Relaxed point defects in CdBeSe2 (Pna21)

Each is one defect in a periodic cell, named by the atoms that it adds and removes. Nearby atoms may have rearranged, and its site needn't be the most stable one. Unless it was free, the lattice is the bulk crystal's, which may come from another functional.

Bi in place of one Cd atom (Be16BiCd15Se32, charge -2, atomic moments summing to 0.7 μB), relaxed in HSE06:
64
Lattice="-6.7872 -8.0318 6.525 6.7872 -8.0318 6.525 -6.7872 8.0318 6.525" pbc="T T T"
Cd -0.582 -0.906 3.391
Se -2.692 2.848 3.863
Se 0.355 -3.203 4.342
Se -3.051 -0.744 4.341
Cd 4.909 -5.976 6.306
Cd 0.614 -6.958 6.549
Cd -6.147 0.918 6.49
Cd -2.936 3.099 6.479
Cd -2.831 -4.996 6.553
Be -6.332 -2.918 6.607
Be 0.566 -2.948 6.592
Be -2.874 -0.973 6.57
Be -6.37 4.937 6.577
Se -4.119 -2.728 7.122
Se -0.728 -1.18 7.201
Se 3.006 -7.312 7.595
Se -3.747 -7.178 7.618
Se -0.371 -4.739 7.574
Se -3.738 0.808 7.577
Se -7.103 3.1 7.571
Se -6.954 -4.635 7.709
Cd 2.761 -11.022 9.816
Cd -0.655 -8.99 9.755
Be -3.878 -6.978 9.803
Be 2.907 -6.994 9.809
Be -0.496 -5.031 9.801
Be -7.297 -4.928 9.815
Cd -4.075 -3.016 9.751
Cd -7.475 -0.92 9.792
Be -3.862 1.023 9.819
Be -7.244 3.028 9.822
Cd -4.009 -11.056 9.851
Cd -0.609 -0.973 9.869
Se 0.735 -6.818 10.387
Se -2.661 -5.186 10.417
Se -6.031 1.244 10.434
Se -2.629 2.81 10.398
Se -9.393 2.859 10.413
Se -6.047 -6.741 10.467
Se 0.325 -11.185 10.838
Se -3.059 -8.787 10.822
Se 0.358 -3.298 10.849
Se -6.483 -3.143 10.84
Se -9.908 -0.713 10.816
Se -3.106 -0.815 10.864
Cd -2.754 -4.951 13.049
Be -6.419 -2.944 13.038
Be -2.952 -9.073 13.051
Cd -6.177 -6.975 13.134
Be -3.065 -1.132 13.136
Be -9.773 -0.91 13.089
Se -4.081 -10.885 13.603
Se -7.584 -1.14 13.643
Se -0.778 -9.195 13.681
Se -4.302 -2.877 13.696
Se -11.014 -2.729 13.719
Se -3.692 -7.215 14.007
Se -7.295 -4.71 13.982
Se -1.077 -1.687 13.971
Cd -4.046 -10.999 16.2
Be -3.821 -6.918 16.222
Be -7.309 -4.884 16.209
Se -5.963 -6.576 16.507
Bi -6.457 -7.791 19.005

Bi in place of one Cd atom (Be16BiCd15Se32, charge -3), relaxed in HSE06:
64
Lattice="-6.7872 -8.0318 6.525 6.7872 -8.0318 6.525 -6.7872 8.0318 6.525" pbc="T T T"
Cd -0.383 -0.682 3.077
Se -2.662 2.845 3.818
Se 0.306 -3.107 4.26
Se -2.883 -0.726 4.273
Cd 5.03 -6.171 6.343
Cd -6.07 0.812 6.436
Cd -2.965 3.084 6.442
Cd -2.814 -4.953 6.492
Be 0.567 -2.897 6.52
Be -2.797 -0.965 6.525
Be -6.403 4.86 6.513
Cd 0.577 -6.97 6.551
Be -6.312 -2.92 6.57
Bi -6.534 -8.163 6.857
Se -4.093 -2.696 7.095
Se -0.691 -1.164 7.237
Se -0.354 -4.705 7.525
Se -7 2.955 7.542
Se 2.957 -7.365 7.565
Se -3.779 -7.105 7.587
Se -3.693 0.785 7.561
Se -6.908 -4.64 7.675
Cd 2.825 -10.943 9.741
Cd -4.086 -3.012 9.736
Cd -0.655 -8.986 9.763
Be 2.942 -7.029 9.776
Be -3.869 -6.892 9.811
Be -0.462 -4.964 9.757
Be -7.244 -4.878 9.801
Cd -7.509 -0.845 9.771
Be -3.847 1.024 9.807
Be -7.22 3.051 9.781
Cd -4.01 -11.08 9.892
Cd -0.513 -0.837 9.971
Se 0.765 -6.794 10.355
Se -2.6 -5.135 10.41
Se -6.017 1.266 10.44
Se -9.396 2.882 10.366
Se -2.613 2.777 10.486
Se -5.933 -6.532 10.621
Se 0.369 -11.181 10.814
Se -3.068 -8.744 10.802
Se 0.405 -3.216 10.796
Se -6.527 -3.057 10.817
Se -3.064 -0.809 10.81
Se -9.935 -0.707 10.825
Be -2.968 -9.019 13.038
Be -6.589 -2.962 13.041
Be -3.234 -1.199 13.033
Cd -2.721 -4.865 13.058
Be -9.854 -0.9 13.104
Cd -6.166 -6.952 13.211
Se -4.077 -10.848 13.551
Se -0.788 -9.214 13.664
Se -4.527 -2.894 13.654
Se -11.038 -2.774 13.742
Se -7.681 -1.119 13.654
Se -1.496 -2.234 13.805
Se -3.679 -7.164 14.049
Se -7.37 -4.745 14.041
Cd -3.991 -11 16.146
Be -3.894 -6.909 16.267
Be -7.289 -4.954 16.27
Se -5.987 -6.622 16.828

B in place of one Be atom (BBe15Cd16Se32, charge -1), relaxed in r2SCAN:
64
Lattice="-6.7872 -8.0318 6.525 6.7872 -8.0318 6.525 -6.7872 8.0318 6.525" pbc="T T T"
Cd -0.602 -1.003 3.233
Se -2.609 2.859 3.829
Se -3.009 -0.717 4.239
Se 0.313 -3.256 4.289
Cd -6.208 -7.044 6.541
Cd 0.719 -7.025 6.515
Be 0.407 -2.983 6.548
Be -2.789 -0.925 6.504
Cd -6.218 0.778 6.497
Cd -2.764 3.037 6.496
Be -6.293 4.98 6.528
Cd -2.8 -4.941 6.579
Se -3.948 -2.651 7.039
Se -0.682 -1.117 7.131
Se 3.191 -7.048 7.467
Se -3.781 0.81 7.492
Se -7.115 3.14 7.527
Se -3.725 -7.255 7.554
Se -0.346 -4.831 7.564
Se -6.433 -4.707 7.733
Cd -3.994 -3.048 9.607
Be 2.95 -6.963 9.714
Be -3.941 0.952 9.741
Cd -4.046 -11.09 9.772
Cd -0.651 -9.091 9.837
Be -3.888 -7.03 9.79
Be -0.505 -5.074 9.799
Be -7.207 -4.997 9.802
Cd -7.412 -1.091 9.78
Cd -0.654 -1.02 9.78
Be -7.317 2.974 9.776
Cd 2.689 -11.043 10.006
Se -2.753 2.726 10.289
Se 0.751 -6.865 10.382
Se -6.045 -6.834 10.419
Se -2.665 -5.243 10.427
Se -6.106 1.157 10.372
Se -9.471 2.798 10.433
Se -3.09 -8.843 10.832
Se 0.332 -3.264 10.82
Se -9.829 -0.788 10.827
Se -3.078 -0.822 10.812
Se -6.351 -3.224 10.895
Se 0.18 -11.37 11.003
Cd -2.612 -12.696 12.904
B -0.68 -11.502 12.966
Be -3.022 -9.045 13.087
Cd -6.093 -6.985 13.063
Cd -2.786 -4.878 13.061
Be -6.265 -2.966 13.12
Be -9.668 -1.002 13.074
Be -2.909 -0.941 13.071
Se -0.734 -1.249 13.648
Se -4.303 -10.742 13.71
Se -0.891 -9.511 13.657
Se -10.915 -2.796 13.653
Se -7.493 -1.185 13.705
Se -4.139 -2.713 13.811
Se -3.677 -7.173 14.098
Se -7.131 -4.779 14.102
Cd -4.041 -11.039 16.303
Be -3.899 -7.012 16.341
Be -7.371 -5.078 16.326
Se -6.085 -6.846 16.934

B in place of one Be atom (BBe15Cd16Se32, charge -3), loosely relaxed in r2SCAN:
64
Lattice="-6.7872 -8.0318 6.525 6.7872 -8.0318 6.525 -6.7872 8.0318 6.525" pbc="T T T"
Cd -0.668 -0.972 3.222
Se -2.671 2.795 3.892
Se 0.33 -3.187 4.283
Se -3.068 -0.784 4.362
Cd 4.695 -5.58 6.445
Cd -6.557 -6.912 6.519
Cd -3.092 -4.891 6.527
Be 0.514 -3.013 6.537
Cd -6.174 1.066 6.472
Cd -2.8 3.068 6.511
Be -6.332 4.951 6.516
Cd 0.52 -7.04 6.626
Be -2.924 -0.921 6.614
Se -0.745 -1.207 7.156
Se -4.269 -2.564 7.317
Se -3.941 -7.228 7.433
Se -0.534 -4.761 7.5
Se 2.934 -7.325 7.601
Se -3.784 0.869 7.591
Se -7.163 3.186 7.586
B -6.394 -2.185 7.829
Se -7.039 -4.11 7.865
Cd -4.029 -11.103 9.738
Be -3.969 -7.028 9.672
Be -0.503 -5.028 9.735
Cd -6.95 -1.043 9.69
Cd 2.78 -11.095 9.839
Be 2.875 -7.032 9.805
Cd -0.594 -1.019 9.815
Be -7.269 -4.877 9.904
Cd -4.018 -3 9.93
Be -3.869 1.087 9.855
Be -7.273 3.01 9.856
Cd -0.569 -9.228 9.975
Se -6.111 -6.796 10.335
Se 0.715 -6.809 10.328
Se -2.67 -5.265 10.37
Se -9.419 2.755 10.424
Se -2.616 2.833 10.352
Se -5.997 1.308 10.524
Se -3.158 -8.812 10.696
Se -9.575 -0.835 10.722
Se 0.444 -11.517 10.771
Se 0.405 -3.272 10.779
Se -3.014 -0.739 10.884
Se -6.353 -3.307 11.12
Se -0.69 -9.195 12.947
Be -2.969 -9.135 12.944
Cd -6.129 -7.082 12.981
Cd -2.793 -5.037 13.02
Be -9.71 -0.974 12.99
Be -2.929 -1.064 13.139
Be -6.311 -3.044 13.248
Se -4.087 -10.984 13.56
Se -10.959 -2.771 13.608
Se -4.129 -2.857 13.739
Se -0.799 -1.407 13.695
Se -7.59 -1.23 13.792
Se -3.699 -7.31 14.013
Se -7.165 -4.912 14.061
Cd -3.924 -11.027 16.185
Be -7.182 -5.166 16.247
Be -3.789 -7.125 16.27
Se -5.923 -6.955 16.848

B in place of one Be atom (BBe15Cd16Se32, charge -2, atomic moments summing to 0.5 μB), loosely relaxed in r2SCAN:
64
Lattice="-6.7872 -8.0318 6.525 6.7872 -8.0318 6.525 -6.7872 8.0318 6.525" pbc="T T T"
Cd -0.615 -0.996 3.226
Se -2.598 2.866 3.825
Se -3.009 -0.708 4.23
Se 0.317 -3.242 4.279
Cd -6.182 -7.046 6.532
Cd 0.708 -7.013 6.499
Be 0.385 -2.972 6.53
Be -2.813 -0.906 6.498
Cd -6.333 0.755 6.53
Cd -2.751 3.034 6.501
Be -6.285 5.025 6.528
Cd -2.825 -4.926 6.555
Se -3.97 -2.642 7.037
Se -0.701 -1.109 7.117
Se 3.176 -7.082 7.459
Se -0.367 -4.817 7.542
Se -3.785 0.827 7.472
Se -7.107 3.236 7.539
Se -3.699 -7.251 7.564
Se -6.432 -4.76 7.766
Cd -3.992 -3.051 9.601
Be 2.955 -6.954 9.712
Be -3.938 0.962 9.701
Cd -4.029 -11.067 9.78
Be -3.86 -7.039 9.801
Be -0.487 -5.076 9.78
Be -7.19 -5.02 9.823
Cd -7.407 -1.091 9.781
Cd -0.641 -1.02 9.765
Be -7.324 2.995 9.765
Cd -0.549 -9.117 9.874
Cd 2.597 -11.022 9.967
Se 0.782 -6.836 10.344
Se -2.766 2.729 10.284
Se -6.018 -6.849 10.445
Se -2.649 -5.24 10.416
Se -6.106 1.165 10.351
Se -9.473 2.819 10.42
Se -3.032 -8.841 10.833
Se 0.349 -3.256 10.811
Se -9.822 -0.771 10.838
Se -3.072 -0.811 10.78
Se -6.345 -3.231 10.901
Se 0.132 -11.411 11.095
Cd -2.679 -12.769 12.928
Be -2.904 -0.947 13.028
B -0.763 -11.605 13.061
Be -3.024 -9.074 13.095
Cd -6.085 -6.978 13.092
Cd -2.749 -4.888 13.054
Be -6.245 -2.953 13.118
Be -9.648 -0.993 13.082
Se -0.731 -1.217 13.636
Se -4.338 -10.75 13.694
Se -0.962 -9.648 13.73
Se -10.897 -2.782 13.655
Se -7.478 -1.177 13.713
Se -4.111 -2.715 13.754
Se -3.657 -7.182 14.095
Se -7.115 -4.759 14.121
Cd -4.018 -11.024 16.287
Be -3.88 -6.997 16.338
Be -7.376 -5.066 16.35
Se -6.075 -6.845 16.923

B in place of one Be atom (BBe15Cd16Se32, atomic moments summing to 0.5 μB), loosely relaxed in r2SCAN:
64
Lattice="-6.7872 -8.0318 6.525 6.7872 -8.0318 6.525 -6.7872 8.0318 6.525" pbc="T T T"
Cd -0.612 -1.005 3.268
Se -2.641 2.846 3.876
Se 0.331 -3.26 4.299
Se -3.018 -0.747 4.299
Cd -6.144 -7.126 6.472
Cd 0.696 -7.035 6.514
Be 0.472 -3.022 6.547
Cd -6.142 0.871 6.503
Cd -2.777 3.032 6.535
Be -6.293 4.986 6.54
Cd -2.774 -4.926 6.562
Be -2.809 -1.015 6.568
Se -4.035 -2.721 7.1
Se -0.661 -1.172 7.13
Se -3.728 -7.225 7.544
Se 3.144 -7.126 7.525
Se -7.121 3.155 7.539
Se -6.843 -4.765 7.573
Se -0.329 -4.833 7.569
Se -3.733 0.782 7.557
Cd -3.938 -3.027 9.668
Cd -4.041 -11.085 9.773
Cd -0.686 -9.01 9.79
Be -3.903 -7.008 9.781
Be 2.939 -6.992 9.769
Be -0.496 -5.055 9.804
Be -7.274 -4.959 9.838
Cd -7.4 -1.068 9.791
Cd -0.639 -1.014 9.771
Be -3.916 0.965 9.796
Be -7.301 2.978 9.784
Cd 2.755 -11.043 9.948
Se -6.074 -6.791 10.36
Se 0.751 -6.848 10.396
Se -2.655 -5.249 10.427
Se -6.087 1.168 10.38
Se -9.46 2.794 10.423
Se -2.712 2.757 10.373
Se -3.113 -8.828 10.814
Se 0.334 -3.249 10.828
Se -9.824 -0.784 10.812
Se -3.048 -0.807 10.844
Se 0.189 -11.294 10.93
Se -6.348 -3.221 10.856
B -0.571 -11.282 12.835
Cd -2.632 -12.859 12.993
Cd -6.135 -6.994 13.019
Be -3.011 -9.034 13.054
Cd -2.786 -4.916 13.059
Be -6.277 -2.976 13.1
Be -9.677 -0.995 13.061
Be -2.898 -0.974 13.09
Se -0.864 -9.422 13.626
Se -4.19 -10.812 13.691
Se -10.916 -2.789 13.662
Se -0.733 -1.253 13.682
Se -7.507 -1.19 13.675
Se -4.145 -2.741 13.788
Se -3.716 -7.196 14.076
Se -7.133 -4.782 14.101
Cd -4.041 -11.041 16.32
Be -3.89 -7.012 16.318
Be -7.355 -5.066 16.322
Se -6.068 -6.826 16.904

B in place of one Be atom (BBe39Cd40Se80, charge +1), relaxed in r2SCAN:
160
Lattice="0 16.0636 0 6.7872 8.0318 -13.0499 -13.5744 8.0318 -6.525" pbc="T T T"
Se -7.112 19.393 -18.624
Se -7.153 27.317 -18.546
Cd -3.996 13.031 -16.303
Cd -7.397 15.073 -16.293
Cd -0.608 15.078 -16.305
Be -3.887 17.076 -16.289
Be -7.256 19.117 -16.282
Be -0.49 19.07 -16.296
Cd -3.999 21.059 -16.275
Cd -7.376 23.117 -16.283
Cd -0.597 23.107 -16.309
Be -3.883 25.105 -16.291
Be -7.283 27.101 -16.299
Be -0.494 27.096 -16.294
Se -6.06 17.305 -15.717
Se 0.74 17.283 -15.675
Se -2.656 18.861 -15.683
Se -6.047 25.319 -15.684
Se 0.737 25.312 -15.68
Se -2.657 26.886 -15.676
Se -6.426 12.83 -15.279
Se 0.353 12.832 -15.275
Se -3.037 15.281 -15.274
Se -6.423 20.88 -15.258
Se 0.357 20.865 -15.275
Se -3.031 23.304 -15.28
Cd 3.959 11.051 -13.054
Be 3.88 14.986 -13.065
Cd -6.183 17.056 -13.057
Cd -9.568 19.102 -13.06
Cd 3.988 19.094 -13.052
Cd -9.575 27.124 -13.052
Cd -2.792 11.065 -13.039
Be -6.297 13.059 -13.034
Be 0.476 13.051 -13.033
Be -9.691 15.059 -13.027
Be -2.901 15.056 -13.029
Cd 0.642 17.031 -13.036
Cd -2.779 19.091 -13.035
Be -6.29 21.092 -13.004
Be 0.49 21.082 -13.029
Be -9.686 23.08 -13.029
Be -2.902 23.08 -13.026
Be 3.888 23.077 -13.038
Cd -6.181 25.079 -13.035
Cd 0.603 25.072 -13.042
Se -4.134 13.272 -12.418
Se 2.648 13.25 -12.41
Se 6.138 14.738 -12.446
Se -0.733 14.846 -12.412
Se -7.524 14.852 -12.428
Se -4.124 21.295 -12.405
Se 2.656 21.299 -12.415
Se -7.523 22.876 -12.41
Se -0.736 22.868 -12.412
Se 6.05 22.876 -12.411
Se 3.049 8.815 -12.012
Se -7.149 11.261 -12.017
Se -0.357 11.251 -12.013
Se 3.112 16.809 -12.018
Se -10.543 16.866 -12.026
Se -3.758 16.854 -12.013
Se -7.147 19.289 -12.016
Se -0.34 19.272 -12.013
Se -10.542 24.883 -12.02
Se -3.751 24.881 -12.012
Be -3.88 9.04 -9.765
Be 2.912 9.038 -9.767
Be -7.271 11.038 -9.773
Be -0.489 11.03 -9.768
Cd -10.762 13.03 -9.781
Cd -3.999 13.028 -9.783
Cd 2.775 13.029 -9.764
Cd -7.378 15.084 -9.793
Cd -0.61 15.077 -9.776
Be -10.671 17.086 -9.787
Be -3.885 17.072 -9.764
Be 2.918 17.061 -9.774
Be -7.277 19.066 -9.77
Be -0.478 19.059 -9.764
Cd -10.785 21.066 -9.792
Cd -3.983 21.058 -9.765
Cd 2.78 21.059 -9.78
Cd -7.381 23.108 -9.773
Cd -0.6 23.104 -9.776
Be -10.666 25.096 -9.778
Se 0.749 9.247 -9.154
Se -6.046 9.254 -9.15
Se -9.446 10.824 -9.157
Se -2.653 10.826 -9.153
Se 4.155 10.833 -9.187
Se -9.444 18.862 -9.157
Se 4.131 18.855 -9.159
Se -6.051 17.283 -9.144
Se 0.755 17.274 -9.149
Se -2.641 18.849 -9.143
Se -6.435 12.84 -8.757
Se -9.83 15.281 -8.768
Se -3.04 15.27 -8.752
Se 3.767 15.266 -8.755
Se -6.422 20.862 -8.754
Se -9.816 23.305 -8.757
Se -3.026 7.243 -8.742
Se 3.749 7.238 -8.746
Se 0.353 12.833 -8.75
Se 0.358 20.862 -8.733
Be 0.488 5.023 -6.489
Be -2.906 7.022 -6.498
Cd -12.949 8.994 -6.529
Cd -6.187 9.011 -6.518
Cd 0.597 9.021 -6.521
Cd -9.594 11.034 -6.53
Cd -2.801 11.068 -6.519
B -13.096 13.051 -6.503
Be -6.325 13.052 -6.515
Be 0.484 13.059 -6.507
Be -2.916 15.047 -6.509
Be -9.752 15.083 -6.544
Cd -6.209 17.022 -6.511
Cd -12.946 17.067 -6.536
Cd 0.6 17.061 -6.508
Cd -9.565 19.112 -6.527
Cd -2.779 19.087 -6.505
Be -13.08 21.087 -6.514
Be -6.299 21.083 -6.51
Be -9.689 23.076 -6.514
Se 2.651 5.239 -5.881
Se -7.529 6.806 -5.89
Se -0.737 6.809 -5.873
Se -11.072 13.242 -5.915
Se -4.16 13.268 -5.893
Se 2.653 13.264 -5.901
Se -7.601 14.809 -5.893
Se -0.747 14.85 -5.898
Se -10.92 21.298 -5.889
Se -4.132 21.295 -5.9
Se -10.542 8.811 -5.482
Se -3.761 8.822 -5.485
Se -7.178 11.255 -5.496
Se -0.369 11.262 -5.49
Se -3.769 16.846 -5.491
Se -10.545 16.861 -5.49
Se -7.146 19.283 -5.488
Se -0.354 19.308 -5.425
Cd -4.02 4.989 -3.276
Cd -4.006 13.026 -3.26
Cd -0.621 15.065 -3.27
Be -0.502 2.973 -3.179
Cd -0.611 7.072 -3.249
Be -3.888 9.043 -3.245
Be -0.498 11.048 -3.25
Be -3.891 17.057 -3.249
Se -2.664 2.788 -2.626
Se 0.741 9.261 -2.636
Se -2.657 10.825 -2.631
Se 0.741 17.27 -2.625
Se -3.036 7.225 -2.233
Se 0.364 12.84 -2.232
Se -3.037 15.267 -2.229
Se 0.372 4.83 -2.091

B in place of one Be atom (BBe15Cd16Se32, atomic moments summing to 0.5 μB), relaxed in HSE06:
64
Lattice="-6.7872 -8.0318 6.525 6.7872 -8.0318 6.525 -6.7872 8.0318 6.525" pbc="T T T"
Cd -0.616 -1.004 3.267
Se -2.641 2.839 3.881
Se 0.33 -3.261 4.298
Se -3.019 -0.746 4.311
Cd -6.137 -7.125 6.469
Cd 0.688 -7.035 6.515
Be 0.468 -3.019 6.547
Cd -6.131 0.882 6.499
Cd -2.775 3.031 6.537
Be -6.298 4.991 6.539
Cd -2.761 -4.927 6.562
Be -2.81 -1.029 6.577
Se -4.037 -2.733 7.105
Se -0.66 -1.169 7.129
Se -3.727 -7.223 7.542
Se 3.139 -7.139 7.527
Se -7.118 3.161 7.541
Se -6.864 -4.761 7.57
Se -0.32 -4.83 7.575
Se -3.725 0.772 7.556
Cd -3.937 -3.025 9.675
Cd -4.043 -11.082 9.771
Cd -0.689 -9.006 9.789
Be -3.899 -7.001 9.779
Be 2.943 -6.999 9.771
Be -0.489 -5.057 9.808
Be -7.275 -4.961 9.838
Cd -7.402 -1.066 9.8
Cd -0.639 -1.01 9.772
Be -3.907 0.969 9.792
Be -7.296 2.977 9.785
Cd 2.759 -11.041 9.949
Se -6.068 -6.786 10.356
Se 0.758 -6.848 10.393
Se -2.647 -5.247 10.426
Se -6.076 1.172 10.379
Se -9.453 2.793 10.424
Se -2.704 2.759 10.371
Se -3.115 -8.819 10.81
Se 0.332 -3.25 10.829
Se -9.83 -0.78 10.813
Se -3.047 -0.8 10.843
Se 0.176 -11.298 10.933
Se -6.35 -3.226 10.853
B -0.561 -11.27 12.84
Cd -2.649 -12.87 12.992
Be -3.019 -9.035 13.05
Cd -6.13 -6.993 13.019
Cd -2.779 -4.924 13.06
Be -6.279 -2.975 13.098
Be -9.684 -0.996 13.061
Be -2.904 -0.98 13.088
Se -0.879 -9.418 13.622
Se -4.195 -10.812 13.689
Se -10.923 -2.789 13.657
Se -7.517 -1.195 13.675
Se -0.739 -1.249 13.676
Se -4.147 -2.748 13.78
Se -3.715 -7.2 14.079
Se -7.131 -4.78 14.098
Cd -4.044 -11.042 16.323
Be -3.887 -7.008 16.319
Be -7.349 -5.069 16.319
Se -6.062 -6.825 16.905

B in place of one Be atom (BBe15Cd16Se32, charge -1), relaxed in HSE06:
64
Lattice="-6.7872 -8.0318 6.525 6.7872 -8.0318 6.525 -6.7872 8.0318 6.525" pbc="T T T"
Cd -0.608 -1.001 3.235
Se -2.607 2.853 3.832
Se 0.31 -3.257 4.29
Se -3.016 -0.719 4.251
Cd -6.195 -7.044 6.539
Cd 0.717 -7.021 6.514
Be 0.406 -2.978 6.548
Be -2.797 -0.946 6.514
Cd -6.209 0.785 6.489
Cd -2.764 3.036 6.499
Be -6.299 4.986 6.528
Cd -2.791 -4.943 6.578
Se -3.96 -2.667 7.045
Se -0.688 -1.119 7.128
Se 3.189 -7.056 7.469
Se -3.775 0.796 7.495
Se -7.113 3.146 7.528
Se -3.719 -7.254 7.555
Se -0.339 -4.824 7.568
Se -6.41 -4.701 7.733
Cd -3.992 -3.047 9.615
Be 2.955 -6.968 9.717
Be -3.934 0.957 9.74
Cd -4.049 -11.092 9.772
Cd -0.658 -9.088 9.835
Be -3.883 -7.026 9.79
Be -0.501 -5.073 9.801
Be -7.206 -5 9.792
Cd -7.417 -1.091 9.784
Cd -0.654 -1.018 9.78
Be -7.313 2.973 9.776
Cd 2.689 -11.043 10.01
Se -2.746 2.728 10.286
Se 0.756 -6.864 10.374
Se -6.037 -6.826 10.411
Se -2.658 -5.244 10.426
Se -6.097 1.161 10.368
Se -9.466 2.798 10.431
Se -3.095 -8.839 10.83
Se 0.33 -3.265 10.822
Se -9.833 -0.781 10.83
Se -3.078 -0.817 10.812
Se -6.356 -3.232 10.889
Se 0.169 -11.373 11.007
Cd -2.613 -12.693 12.9
B -0.67 -11.503 12.975
Be -3.031 -9.044 13.085
Cd -6.092 -6.984 13.061
Cd -2.782 -4.882 13.064
Be -6.269 -2.965 13.114
Be -9.671 -1.003 13.075
Be -2.917 -0.946 13.069
Se -0.743 -1.244 13.646
Se -4.306 -10.742 13.705
Se -0.909 -9.515 13.651
Se -10.922 -2.793 13.651
Se -7.497 -1.188 13.701
Se -4.147 -2.717 13.809
Se -3.678 -7.175 14.101
Se -7.13 -4.775 14.101
Cd -4.043 -11.04 16.305
Be -3.897 -7.007 16.342
Be -7.368 -5.076 16.324
Se -6.079 -6.84 16.935

B in place of one Be atom (BBe15Cd16Se32, charge -3), relaxed in HSE06:
64
Lattice="-6.7872 -8.0318 6.525 6.7872 -8.0318 6.525 -6.7872 8.0318 6.525" pbc="T T T"
Cd -0.668 -0.968 3.222
Se -2.67 2.797 3.894
Se 0.327 -3.192 4.287
Se -3.068 -0.782 4.357
Cd 4.707 -5.594 6.435
Cd -6.522 -6.939 6.506
Cd -3.074 -4.901 6.531
Be 0.508 -3.004 6.538
Cd -6.166 1.055 6.473
Cd -2.799 3.066 6.513
Be -6.336 4.953 6.513
Cd 0.529 -7.041 6.627
Be -2.936 -0.932 6.611
Se -0.761 -1.209 7.147
Se -4.28 -2.569 7.316
Se -3.93 -7.234 7.444
Se -0.522 -4.758 7.505
Se 2.949 -7.33 7.606
Se -3.78 0.858 7.595
Se -7.157 3.187 7.582
B -6.411 -2.189 7.837
Se -7.039 -4.106 7.877
Cd -4.031 -11.105 9.747
Be -3.962 -7.025 9.68
Be -0.501 -5.033 9.737
Cd -6.95 -1.039 9.705
Cd 2.773 -11.093 9.835
Be 2.88 -7.03 9.805
Cd -0.598 -1.022 9.809
Be -7.267 -4.882 9.904
Cd -4.033 -2.997 9.922
Be -3.863 1.087 9.856
Be -7.27 3.01 9.851
Cd -0.576 -9.222 9.971
Se -6.099 -6.795 10.343
Se 0.722 -6.81 10.332
Se -2.667 -5.26 10.367
Se -9.416 2.755 10.42
Se -2.607 2.825 10.352
Se -5.989 1.315 10.521
Se -3.153 -8.809 10.704
Se -9.588 -0.832 10.724
Se 0.427 -11.509 10.778
Se 0.397 -3.276 10.778
Se -3.014 -0.74 10.881
Se -6.359 -3.314 11.118
Se -0.697 -9.204 12.941
Be -2.968 -9.12 12.95
Cd -6.13 -7.083 12.986
Cd -2.785 -5.036 13.019
Be -9.712 -0.981 12.992
Be -2.934 -1.07 13.135
Be -6.312 -3.039 13.241
Se -4.102 -10.951 13.563
Se -10.967 -2.772 13.615
Se -4.133 -2.858 13.732
Se -0.807 -1.408 13.688
Se -7.594 -1.231 13.786
Se -3.7 -7.3 14.015
Se -7.159 -4.901 14.056
Cd -3.927 -11.028 16.183
Be -7.181 -5.154 16.241
Be -3.794 -7.119 16.27
Se -5.927 -6.945 16.836

B in place of one Be atom (BBe15Cd16Se32, charge -2, atomic moments summing to 0.5 μB), relaxed in HSE06:
64
Lattice="-6.7872 -8.0318 6.525 6.7872 -8.0318 6.525 -6.7872 8.0318 6.525" pbc="T T T"
Cd -0.621 -0.988 3.229
Se -2.593 2.85 3.823
Se -3.029 -0.715 4.234
Se 0.319 -3.23 4.302
Cd -6.157 -7.043 6.523
Cd 0.697 -7.015 6.507
Be 0.395 -2.967 6.544
Be -2.819 -0.921 6.512
Cd -2.773 3.02 6.503
Be -6.288 5.073 6.536
Cd -2.811 -4.929 6.574
Cd -6.403 0.814 6.553
Se -3.974 -2.653 7.044
Se -0.702 -1.117 7.12
Se 3.171 -7.094 7.451
Se -3.802 0.807 7.464
Se -3.686 -7.255 7.572
Se -0.359 -4.806 7.55
Se -7.109 3.335 7.58
Se -6.41 -4.765 7.758
Cd -3.997 -3.059 9.614
Be 2.946 -6.955 9.693
Cd -7.403 -1.077 9.74
Be -3.941 0.962 9.687
Cd -4.041 -11.067 9.765
Be -3.858 -7.032 9.809
Be -0.475 -5.065 9.784
Be -7.186 -5.015 9.814
Cd -0.657 -1.013 9.769
Be -7.318 3.024 9.776
Cd -0.592 -9.058 9.903
Cd 2.636 -11.044 9.992
Se -2.762 2.731 10.24
Se 0.797 -6.816 10.332
Se -6.016 -6.836 10.441
Se -2.638 -5.242 10.431
Se -6.106 1.181 10.354
Se -9.474 2.808 10.43
Se -3.062 -8.843 10.845
Se 0.348 -3.239 10.817
Se -9.811 -0.771 10.84
Se -3.088 -0.811 10.79
Se -6.354 -3.225 10.899
Se 0.146 -11.409 11.033
Cd -2.664 -12.803 12.882
B -0.741 -11.645 13.038
Be -2.915 -0.955 13.04
Be -3.008 -9.107 13.108
Cd -6.075 -6.989 13.093
Cd -2.723 -4.922 13.074
Be -6.249 -2.957 13.118
Be -9.638 -0.995 13.085
Se -10.897 -2.769 13.645
Se -0.738 -1.181 13.634
Se -4.322 -10.781 13.692
Se -0.959 -9.714 13.697
Se -7.477 -1.189 13.733
Se -4.12 -2.738 13.783
Se -3.651 -7.211 14.104
Se -7.123 -4.766 14.09
Cd -4.015 -11.028 16.293
Be -3.884 -7.009 16.337
Be -7.371 -5.066 16.314
Se -6.074 -6.84 16.917
